Relaxed surfaces of BaLaSiO3N (P212121)

Miller indices refer to the conventional cell with roughly a = 5.7 Å, b = 7.3 Å, c = 9.9 Å. A slab's termination, or an adsorbate's site, needn't be the most stable one. Unless it was free, the lattice is the bulk crystal's, which may come from another functional.

A (011) slab (8 Ba, 8 La, 8 N, 24 O and 8 Si atoms), relaxed in r2SCAN:
56
Lattice="5.7357 0 0 0 12.29 0 0 0 27.2409" pbc="T T F"
Ba 2.729 4.729 8.116
O 1.449 11.736 8.207
O 4.397 11.844 8.414
N 5.713 5.235 8.451
Ba 2.942 9.687 8.893
Si 0.086 11.291 8.997
N 0.027 9.582 9.309
La 2.807 0.915 9.516
O 4.253 3.061 9.566
Si 5.617 4.03 9.643
La 0.031 7.181 9.749
O 1.296 3.149 9.816
O 2.671 6.524 9.961
O 0.309 12.059 10.477
O 5.386 4.773 11.131
O 3.142 11.008 11.129
Si 2.804 7.128 11.515
O 4.193 8.036 11.526
O 1.474 8.119 11.643
La 3.009 3.893 11.829
La 5.661 10.117 11.847
N 2.939 1.377 11.93
Ba 0.097 1.606 12.188
Si 2.96 12.037 12.397
N 2.803 6.048 12.806
Ba 5.693 6.243 13.255
O 1.595 11.619 13.257
O 4.264 11.717 13.384
O 1.396 3.621 13.857
O 4.463 3.719 13.984
Ba 2.825 9.095 13.986
N 5.671 9.29 14.435
Si 0.092 3.301 14.844
Ba 2.965 1.442 15.053
N 0.071 1.671 15.311
La 2.793 5.221 15.394
La 0.141 11.445 15.411
O 4.341 7.219 15.598
O 1.325 7.302 15.715
Si 5.671 8.21 15.726
O 0.274 4.33 16.112
O 2.518 10.565 16.11
O 3.177 3.279 16.764
O 5.539 8.814 17.28
O 4.164 12.189 17.425
La 2.899 8.158 17.492
Si 2.749 11.308 17.597
La 5.674 2.133 17.725
O 1.385 12.277 17.675
N 2.895 5.756 17.932
Si 2.954 4.047 18.244
Ba 0.074 5.651 18.348
O 1.53 3.494 18.827
N 2.845 10.103 18.79
O 4.317 3.602 19.034
Ba 5.597 10.609 19.125

A (001) slab (8 Ba, 8 La, 8 N, 24 O and 8 Si atoms), relaxed in r2SCAN:
56
Lattice="5.7357 0 0 0 7.3388 0 0 0 34.5225" pbc="T T F"
La 2.712 5.328 8.173
O 1.314 3.405 8.319
O 4.361 3.723 8.381
N 2.916 0.134 8.931
Ba 0.081 0.876 8.985
Si 0.035 3.982 9.171
O 0.324 5.614 9.26
Si 2.951 7.09 10.571
Ba 2.927 2.876 10.691
N 0.009 3.245 10.709
O 3.114 5.454 10.745
O 1.59 0.243 11.4
O 4.256 0.395 11.382
La 5.669 5.477 11.848
La 0.081 1.82 12.826
O 4.17 3.782 13.242
O 1.49 4.049 13.212
Ba 2.799 6.617 13.934
N 5.688 6.887 13.941
O 2.51 1.834 14.101
Si 2.777 3.46 14.089
Si 5.647 0.186 15.506
O 5.374 1.809 15.516
N 2.817 4.12 15.644
Ba 5.665 4.364 15.663
O 4.375 6.913 16.389
O 1.304 7.192 16.355
La 2.949 1.857 16.764
La 2.787 5.526 17.758
O 1.36 3.243 18.134
O 4.432 3.523 18.167
N 2.919 0.45 18.878
Ba 0.071 0.695 18.86
Si 0.089 3.855 19.017
O 0.362 5.478 19.006
O 3.226 5.504 20.422
Si 2.959 7.129 20.434
Ba 2.937 2.948 20.589
N 0.048 3.217 20.581
O 1.566 0.113 21.28
O 4.245 0.379 21.31
La 5.655 5.489 21.696
La 0.066 1.808 22.674
O 4.146 3.912 23.123
O 1.48 4.064 23.141
O 2.622 1.785 23.777
Ba 2.808 6.545 23.831
N 5.727 6.914 23.814
Si 2.785 3.421 23.951
O 5.411 1.945 25.262
Si 5.7 0.313 25.352
Ba 5.655 4.545 25.538
N 2.82 3.803 25.591
O 1.375 0.053 26.142
O 4.422 7.074 26.204
La 3.024 1.659 26.349

A (010) slab (8 Ba, 8 La, 8 N, 24 O and 8 Si atoms), relaxed in r2SCAN with the first 24 atoms held:
56
Lattice="5.7357 0 0 0 9.8583 0 0 0 30.4244" pbc="T T F"
Ba 2.797 0.854 12.681
N 5.687 0.832 12.903
O 4.383 8.235 12.958
Si 2.961 4.21 13.189
O 1.306 8.285 13.265
O 1.562 3.356 13.49
Si 5.643 9.139 13.566
O 4.22 3.306 13.797
N 2.916 5.762 13.852
Ba 0.071 5.783 14.074
O 2.477 0.701 15.239
La 0.081 1.968 15.171
O 5.345 9.157 15.186
La 2.949 7.891 15.253
Ba 2.939 4.075 16.35
N 0.049 4.097 16.573
O 1.352 6.552 16.628
Si 2.775 0.72 16.859
O 4.43 6.502 16.934
O 4.174 1.573 17.16
Si 0.093 5.649 17.235
O 1.515 1.623 17.466
N 2.819 9.026 17.521
Ba 5.665 9.004 17.744
O 2.929 0.383 7.937
La 3.101 7.892 8.096
O 5.087 6.983 8.824
Ba 2.929 3.69 8.933
O 1.903 6.181 9.054
N 5.677 4.22 9.38
Si 2.856 0.598 9.556
Si 0.319 5.827 9.581
O 1.574 1.467 10.105
O 4.137 1.454 10.141
N 2.846 8.851 10.174
Ba 5.722 9.12 10.502
O 0.402 6.299 11.188
La 5.658 2.942 11.323
O 3.19 4.265 11.549
La 2.785 6.84 11.634
La 5.652 3.018 18.791
O 0.322 5.594 18.875
La 2.79 6.917 19.102
O 3.27 3.56 19.237
Ba 2.855 0.738 19.922
N 5.714 1.007 20.25
O 1.269 8.404 20.284
O 4.441 8.391 20.319
Si 3.187 4.032 20.843
Si 5.724 9.26 20.869
N 2.809 5.639 21.044
O 4.771 3.677 21.371
Ba 0.062 6.169 21.491
O 2.219 2.875 21.6
La 0.233 1.966 22.329
O 0.061 9.475 22.487

A (100) slab (8 Ba, 8 La, 8 N, 24 O and 8 Si atoms), relaxed in r2SCAN with the first 24 atoms held:
56
Lattice="7.3388 0 0 0 9.8583 0 0 0 27.1086" pbc="T T F"
O 1.861 9.157 11.73
La 5.545 2.962 12.039
Ba 6.642 9.004 12.049
Si 3.481 9.139 12.027
N 4.144 0.832 12.072
La 1.876 1.968 12.201
N 0.474 4.097 12.169
Si 7.151 5.649 12.213
Ba 2.972 5.783 12.192
O 5.531 5.63 12.511
O 3.782 8.285 13.427
O 0.419 6.552 13.473
O 6.92 1.623 13.636
O 3.557 3.356 13.682
O 1.808 0.701 14.598
Si 0.188 0.72 14.895
Ba 4.366 0.854 14.917
La 5.463 6.897 14.907
N 6.865 9.026 14.94
N 3.195 5.762 15.037
Ba 0.697 4.075 15.059
Si 3.858 4.21 15.081
La 1.794 7.891 15.069
O 5.478 4.228 15.379
O 6.837 1.561 8.034
O 3.222 3.344 8.142
Ba 4.309 1.179 8.772
O 1.812 0.297 8.854
Ba 0.658 3.645 8.96
Si 0.172 0.523 9.071
N 6.804 8.819 9.183
Si 3.779 4.319 9.299
N 3.176 5.92 9.27
O 5.452 4.373 9.43
La 5.446 6.873 9.442
La 1.772 7.878 9.566
O 0.026 1.391 10.556
O 3.373 3.495 10.727
O 0.117 6.52 10.834
O 4.069 8.211 10.786
O 7.222 1.591 16.275
O 3.269 3.282 16.323
O 3.966 8.424 16.382
O 7.313 6.321 16.553
La 5.567 2.949 17.543
La 1.893 1.943 17.666
O 1.887 9.302 17.679
N 4.163 0.991 17.838
Si 3.56 9.248 17.81
N 0.535 3.89 17.925
Si 7.167 5.452 18.038
Ba 6.681 8.575 18.148
O 5.527 5.226 18.255
Ba 3.03 6.108 18.337
O 4.116 8.274 18.967
O 0.502 6.491 19.075
